Relaxed surfaces of LaScGe (I4/mmm)

Miller indices refer to the conventional cell with roughly a = 4.4 Å, c = 16.0 Å. A slab's termination, or an adsorbate's site, needn't be the most stable one. Unless it was free, the lattice is the bulk crystal's, which may come from another functional.

A (112) slab (8 Ge, 8 La and 8 Sc atoms, net moment 9.6 μB), relaxed in r2SCAN:
24
Lattice="6.1821 0 0 0 8.7499 0 0 0 25.8411" pbc="T T F"
Ge 0 1.801 7.996
La 3.091 2.656 8.247
Sc 1.527 8.292 8.599
Sc 4.655 8.292 8.599
La 0 4.916 9.043
Ge 3.091 5.872 9.278
Ge 3.091 0.735 10.721
La 0 1.625 11.116
Sc 1.553 7.109 11.463
Sc 4.629 7.109 11.463
La 3.091 3.876 11.89
Ge 0 4.792 12.199
Ge 0 8.34 13.642
La 3.091 0.506 13.951
Sc 1.553 6.023 14.378
Sc 4.629 6.023 14.378
La 0 2.758 14.725
Ge 3.091 3.647 15.12
Ge 3.091 7.26 16.563
La 0 8.217 16.798
Sc 1.527 4.84 17.242
Sc 4.655 4.84 17.242
La 3.091 1.727 17.594
Ge 0 2.581 17.845

A (100) slab (10 Ge, 10 La and 10 Sc atoms, net moment 10.3 μB), relaxed in r2SCAN:
30
Lattice="4.3714 0 0 0 16.3716 0 0 0 24.3828" pbc="T T F"
Sc 0 8.186 7.595
Sc 0 0 7.834
La 2.186 2.962 7.855
La 2.186 13.41 7.855
Ge 2.186 6.232 7.975
Ge 2.186 10.14 7.975
Ge 0 1.959 9.926
Sc 2.186 8.186 9.876
Ge 0 14.413 9.926
Sc 2.186 0 10.004
La 0 5.334 10.019
La 0 11.037 10.019
Sc 0 0 12.191
La 2.186 2.891 12.191
Ge 2.186 6.305 12.191
Sc 0 8.186 12.191
Ge 2.186 10.066 12.191
La 2.186 13.481 12.191
Sc 2.186 0 14.379
La 0 5.334 14.364
La 0 11.037 14.364
Ge 0 1.959 14.457
Sc 2.186 8.186 14.507
Ge 0 14.413 14.457
Ge 2.186 6.232 16.408
Ge 2.186 10.14 16.408
Sc 0 0 16.549
La 2.186 2.962 16.528
La 2.186 13.41 16.528
Sc 0 8.186 16.787

A (111) slab (14 Ge, 14 La and 14 Sc atoms, net moment 14.6 μB), relaxed in r2SCAN:
42
Lattice="6.1821 0 0 -3.091 16.6608 0 0 0 26.2708" pbc="T T F"
Sc 0.72 0.23 8.068
Ge 0.023 10.57 8.362
La 3.115 11.404 8.458
La 0.036 13.814 8.882
Ge 3.134 14.562 9.063
Sc -1.507 8.424 9.308
Sc 1.547 8.412 9.387
Ge 0.041 2.018 9.851
La 3.127 2.765 9.914
La 0.055 5.219 10.384
Ge 3.129 6.152 10.421
Sc 1.582 16.406 10.68
Sc -1.521 16.36 10.939
Ge 3.127 9.948 11.215
La 0.04 10.897 11.462
La 3.13 13.212 11.884
Ge 0.06 14.217 11.957
Sc 4.705 7.752 12.317
Sc 1.624 7.739 12.453
Ge 3.148 1.336 12.72
La 0.039 2.298 12.982
La 3.13 4.598 13.288
Ge 0.057 5.561 13.551
Sc 1.624 15.819 13.818
Sc -1.477 15.805 13.954
Ge 0.06 9.341 14.313
La 3.13 10.345 14.387
La 0.04 12.66 14.809
Ge 3.127 13.609 15.056
Sc 4.661 7.198 15.332
Sc 1.582 7.152 15.591
Ge 0.038 0.744 15.85
La 3.146 1.678 15.887
La 0.036 4.132 16.357
Ge 3.132 4.879 16.42
Sc 1.547 15.145 16.883
Sc -1.507 15.134 16.963
Ge 3.134 8.996 17.208
La 0.036 9.744 17.389
La 3.114 12.154 17.813
Ge 0.023 12.987 17.909
Sc 3.811 6.667 18.203

A (101) slab (6 Ge, 6 La and 6 Sc atoms, net moment 6.2 μB), relaxed in r2SCAN with the first 6 atoms held:
18
Lattice="4.3714 0 0 -2.1857 8.4726 0 0 0 27.4453" pbc="T T F"
Ge 2.186 4.349 12.043
Sc 0 6.217 12.542
Ge 2.186 8.085 13.041
La 0 2.852 13.906
Sc 2.186 5.653 14.654
La 0 8.455 15.402
Ge 2.186 5.83 7.948
Sc 0 7.663 8.143
Ge 0 0.85 9.137
La 0 4.138 9.282
Sc 2.186 6.869 10.382
La 2.186 1.178 11.21
Ge 2.186 3.207 16.303
Sc 0 5.071 16.732
Ge 2.186 6.967 17.287
La 0 1.753 18.081
Sc 2.186 4.572 18.846
La 0 7.26 19.478

A (301) slab (16 Ge, 16 La and 16 Sc atoms, net moment 15.6 μB), relaxed in r2SCAN with the first 18 atoms held:
48
Lattice="4.3714 0 0 -2.1857 24.6544 0 0 0 26.9539" pbc="T T F"
La 0 4.878 11.363
Sc 2.186 7.766 11.62
La 0 10.654 11.877
Ge 0 13.994 12.174
Sc 2.186 15.92 12.346
Ge 0 17.845 12.517
La 0 21.185 12.814
Sc 2.186 24.073 13.071
La 2.186 2.307 13.328
Ge 2.186 5.647 13.626
Sc 0 7.572 13.797
Ge 2.186 9.498 13.968
La 2.186 12.838 14.266
Sc 0 15.726 14.523
La 2.186 18.614 14.78
Ge 2.186 21.954 15.077
Sc 0 23.879 15.248
Ge 0 1.151 15.42
Sc 2.186 16.618 7.821
Ge 0 14.751 7.905
La 0 21.587 8.43
Ge 0 18.438 8.471
Sc 2.186 24.515 8.716
La 2.186 2.788 9.003
Sc 0 7.97 9.3
Ge 2.186 6.022 9.476
La 2.186 13.299 9.485
Ge 2.186 9.864 9.867
Sc 0 16.183 10.12
La 2.186 19.075 10.528
Ge 2.186 22.367 10.608
Sc 0 24.284 10.874
Ge 0 1.585 10.977
La 0 4.538 15.717
Sc 2.186 7.371 16.088
La 0 10.218 16.223
Ge 0 13.541 16.607
Sc 2.186 15.461 16.679
Ge 0 17.432 16.901
La 0 20.792 17.098
Sc 2.186 23.764 17.399
La 2.186 2.005 17.595
Ge 2.186 5.266 17.828
Ge 2.186 9.131 18.178
Sc 0 7.167 18.378
La 2.186 12.355 18.589
Sc 0 15.3 18.842
La 2.186 18.097 19.002

A (312) slab (16 Ge, 16 La and 16 Sc atoms, net moment 17.4 μB), relaxed in r2SCAN:
48
Lattice="8.7499 0 0 -4.3678 13.1154 0 0 0 25.9006" pbc="T T F"
Ge 1.939 0.532 8.108
Sc -3.381 10.965 8.15
La 0.559 7.479 8.175
Sc 7.229 4.516 8.416
La 4.899 1.563 8.535
Ge 3.568 8.747 8.603
Sc 5.84 7.253 9.157
Ge -1.349 9.613 9.311
Sc 8.341 0.625 9.445
La 1.649 3.377 9.404
Ge 4.822 4.458 9.791
La 1.665 10.806 9.768
Ge -0.31 5.707 10.548
La -1.639 12.524 10.848
Sc 4.916 9.626 10.924
Sc 7.151 3.042 11.068
La 2.792 6.781 11.075
Ge 5.894 0.497 11.228
Ge 0.726 1.682 11.96
Sc 5.999 5.734 12.066
La -0.559 8.518 12.084
Sc 3.85 12.242 12.243
La 3.879 2.742 12.443
Ge 2.579 9.646 12.584
Ge -2.565 10.757 13.316
La 0.503 4.546 13.457
Sc 4.914 8.161 13.658
Sc 7.133 1.553 13.835
La 0.573 11.885 13.817
Ge 3.657 5.606 13.941
Ge -1.512 6.79 14.673
La 1.59 0.507 14.826
Sc 5.981 4.245 14.833
Sc 3.848 10.777 14.976
La 1.653 7.879 15.053
Ge 4.692 1.58 15.353
Ge -0.44 2.83 16.11
La -1.651 9.596 16.133
La 2.733 3.911 16.496
Sc 4.791 6.662 16.455
Ge 1.364 10.79 16.589
Sc 7.292 0.035 16.744
Ge -3.554 11.655 17.297
La -0.517 5.725 17.366
Sc 5.903 2.771 17.484
La -0.545 12.924 17.726
Ge 2.443 6.755 17.793
Sc 3.395 9.438 17.751

A (213) slab (24 Ge, 24 La and 24 Sc atoms, net moment 26.6 μB), relaxed in r2SCAN:
72
Lattice="9.7747 0 0 -1.9549 17.3904 0 0 0 26.6825" pbc="T T F"
La -0.912 13.753 8.085
Sc 6.827 16.845 8.056
La 0.113 4.885 8.198
Ge 2.752 6.261 8.595
Ge 1.89 14.92 8.616
Sc 0.778 8.37 8.822
Sc 0.072 17.022 8.816
Ge 0.142 1.799 9.037
Ge -0.75 10.69 9.112
Sc 3.068 17.282 9.525
La 2.953 3.103 9.705
Sc 3.84 8.594 9.661
La 2.009 11.815 9.66
La 5.782 5.707 9.793
La 4.876 14.409 9.756
Sc 6.971 9.126 10.168
Ge 8.742 6.825 10.256
Ge 7.814 15.559 10.34
Sc 7.797 0.492 10.667
Ge 4.895 11.123 10.776
Ge 5.813 2.517 10.883
Sc 0.962 0.649 11.523
La 8.768 3.705 11.499
La 7.819 12.418 11.491
La 1.906 6.29 11.611
Sc -0.029 9.444 11.566
La 0.979 14.991 11.604
Ge 4.882 7.516 12.094
Ge 3.917 16.248 12.131
Sc 3.918 0.945 12.304
Sc 2.938 9.694 12.411
Ge 1.975 3.108 12.687
Ge 1.003 11.843 12.687
Sc 5.943 9.968 13.176
La 7.801 6.973 13.332
La 3.948 13.044 13.261
La 4.907 4.359 13.35
La 6.804 15.679 13.422
Sc 6.765 1.364 13.507
Ge 0.958 8.224 13.996
Ge -0.026 16.88 13.996
Sc -0.006 1.638 14.271
Sc -0.986 10.387 14.378
Ge 7.825 3.816 14.589
Ge 6.835 12.475 14.552
Sc 2.961 1.888 15.117
La 1.027 5.042 15.071
La -0.002 13.731 15.079
La 3.939 7.628 15.184
Sc 1.971 10.684 15.16
La 2.933 16.305 15.191
Ge 6.895 8.815 15.8
Ge 7.812 0.21 15.907
Sc 4.91 10.841 16.015
Ge 2.939 13.164 16.343
Ge 3.965 4.508 16.427
Sc 5.736 2.207 16.514
La 6.926 5.626 16.89
La 5.876 14.313 16.926
Sc 8.867 2.738 17.021
La -0.021 8.23 16.977
La -1.031 16.907 17.022
Sc 7.684 11.441 17.158
Ge 3.682 0.643 17.571
Ge 2.79 9.534 17.645
Sc 2.155 2.963 17.861
Sc 0.905 11.701 17.866
Ge 0.18 5.072 18.087
Ge -0.912 13.803 18.066
La 2.82 6.447 18.485
Sc 3.926 11.877 18.626
La 1.889 14.97 18.597

A (101) slab (12 Ge, 12 La and 12 Sc atoms, net moment 12 μB), relaxed in r2SCAN:
36
Lattice="4.3714 0 0 0 16.9451 0 0 0 28.3103" pbc="T T F"
Sc 0 0.444 7.941
La 2.186 3.27 8.637
La 0 11.959 8.87
Ge 0 15.039 9.516
Ge 2.186 6.404 9.604
Sc 0 8.218 9.666
Sc 2.186 16.794 9.937
Ge 2.186 10.237 10.209
Ge 0 1.851 10.366
La 0 5.024 11.368
La 2.186 13.578 11.407
Sc 2.186 7.84 11.957
Sc 0 16.365 12.055
La 0 10.672 12.673
La 2.186 2.208 12.775
Ge 2.186 5.475 13.691
Ge 0 13.925 13.762
Sc 0 7.34 14.136
Sc 2.186 15.823 14.175
Ge 2.186 9.237 14.549
Ge 0 0.742 14.62
La 0 4.01 15.535
La 2.186 12.49 15.637
Sc 2.186 6.797 16.255
Sc 0 15.322 16.353
La 2.186 1.193 16.943
La 0 9.585 16.903
Ge 2.186 4.367 17.944
Ge 0 12.925 18.102
Sc 0 6.369 18.373
Sc 2.186 14.944 18.645
Ge 0 16.758 18.706
Ge 2.186 8.123 18.794
La 2.186 11.204 19.44
La 0 2.947 19.673
Sc 2.186 5.774 20.37

A (301) slab (16 Ge, 16 La and 16 Sc atoms, net moment 16.5 μB), relaxed in r2SCAN with the first 18 atoms held:
48
Lattice="4.3714 0 0 -2.1857 24.6544 0 0 0 26.9941" pbc="T T F"
Sc 2.186 16.307 11.448
Ge 0 18.233 11.62
La 0 21.573 11.917
Sc 2.186 24.461 12.174
La 2.186 2.694 12.431
Ge 2.186 6.034 12.728
Sc 0 7.96 12.9
Ge 2.186 9.885 13.071
La 2.186 13.225 13.369
Sc 0 16.113 13.626
La 2.186 19.001 13.883
Ge 2.186 22.341 14.18
Sc 0 24.267 14.351
Ge 0 1.538 14.523
La 0 4.878 14.82
Sc 2.186 7.766 15.077
La 0 10.654 15.334
Ge 0 13.994 15.631
Sc 0 0.156 7.939
La 2.186 3.062 8.154
Sc 0 8.357 8.336
Ge 2.186 6.391 8.545
Ge 2.186 10.266 8.877
La 2.186 13.545 9.041
Sc 0 16.494 9.296
La 2.186 19.394 9.633
Ge 2.186 22.747 9.866
Sc 0 24.554 9.999
Ge 0 1.948 10.11
La 0 5.3 10.467
Sc 2.186 8.16 10.628
La 0 10.997 10.971
Ge 0 14.359 11.193
Sc 2.186 15.933 15.795
Ge 0 17.865 16.064
La 0 21.203 16.263
Sc 2.186 24.026 16.619
La 2.186 2.209 16.757
Ge 2.186 5.685 17.225
Ge 2.186 9.535 17.233
Sc 0 7.742 17.439
La 2.186 12.803 17.628
Sc 0 15.717 17.946
La 2.186 18.664 18.22
Ge 2.186 21.912 18.363
Ge 0 1.106 18.727
La 0 4.245 18.875
Sc 0 23.816 18.909

A (310) slab (16 Ge, 16 La and 16 Sc atoms, net moment 14.4 μB), relaxed in r2SCAN:
48
Lattice="10.7135 0 0 1.7953 10.562 0 0 0 26.6988" pbc="T T F"
La 8.401 7.172 8.046
Ge 10.895 9.112 8.127
Sc 2.915 8.463 8.459
Sc 7.715 3.67 8.715
La 11.106 4.04 9.225
Ge 5.812 8.561 9.17
La 6.734 0.122 9.348
Ge 2.743 6.031 9.526
Sc 5.458 5.739 9.575
Sc 10.13 0.485 9.73
La 3.102 0.714 10.504
Ge 5.696 2.936 10.52
Ge 8.655 5.453 10.565
La 11.099 7.622 10.823
Sc 4.001 7.855 11.322
Sc 8.535 2.59 11.42
Ge 0.613 2.29 11.823
La 7.509 8.169 11.916
Ge 10.149 10.395 12.027
La 3.134 4.414 12.086
Sc 6.619 4.787 12.477
Sc 2.228 10.099 12.586
Ge 5.024 9.71 13.234
La 5.836 1.308 13.307
La 10.24 5.03 13.392
Ge 2.134 7.189 13.465
Sc 4.929 6.8 14.113
Sc 9.457 1.551 14.222
La 2.228 1.924 14.613
Ge 7.723 6.504 14.672
La 10.362 8.73 14.783
Ge 4.749 4.047 14.876
Sc 7.541 3.747 15.279
Sc 3.157 9.044 15.377
La 6.773 9.277 15.876
Ge 7.421 0.884 16.134
Ge 10.381 3.401 16.179
La 2.26 5.624 16.195
Sc 5.946 5.852 16.969
Sc 10.618 0.598 17.124
Ge 2.62 0.306 17.172
La 9.342 6.215 17.351
La 4.97 2.297 17.474
Ge 12.06 8.338 17.529
Sc 8.361 2.667 17.984
Sc 4.242 8.436 18.24
Ge 6.977 7.788 18.572
La 9.471 9.727 18.652

A (102) slab (12 Ge, 12 La and 12 Sc atoms, net moment 11.9 μB), relaxed in r2SCAN with the first 15 atoms held:
36
Lattice="4.3714 0 0 0 18.5597 0 0 0 27.5565" pbc="T T F"
La 0 2.604 11.676
Ge 2.186 7.896 12.025
Ge 0 12.736 12.131
La 2.186 18.029 12.48
Sc 2.186 5.161 13.042
Sc 2.186 14.441 13.042
La 2.186 10.854 13.604
Ge 0 16.147 13.953
Ge 2.186 2.427 14.059
La 0 7.719 14.408
Sc 0 4.132 14.97
Sc 0 13.412 14.97
La 0 0.545 15.532
Ge 2.186 5.837 15.881
Ge 0 10.677 15.987
La 0 4.722 7.975
Ge 0 14.736 8.541
La 2.186 1.563 8.778
Sc 2.186 16.434 9.043
Sc 2.186 7.196 9.219
La 2.186 12.972 9.687
Ge 0 18.227 10.029
Ge 2.186 4.486 10.176
La 0 9.701 10.67
Sc 0 6.182 11.145
Sc 0 15.474 11.119
La 2.186 15.908 16.65
Sc 2.186 3.035 16.918
Sc 2.186 12.433 16.907
La 2.186 8.905 17.324
Ge 2.186 0.381 17.642
Ge 0 13.97 17.717
La 0 5.383 18.412
Sc 0 11.435 18.736
Sc 0 1.802 18.937
Ge 2.186 3.591 19.518
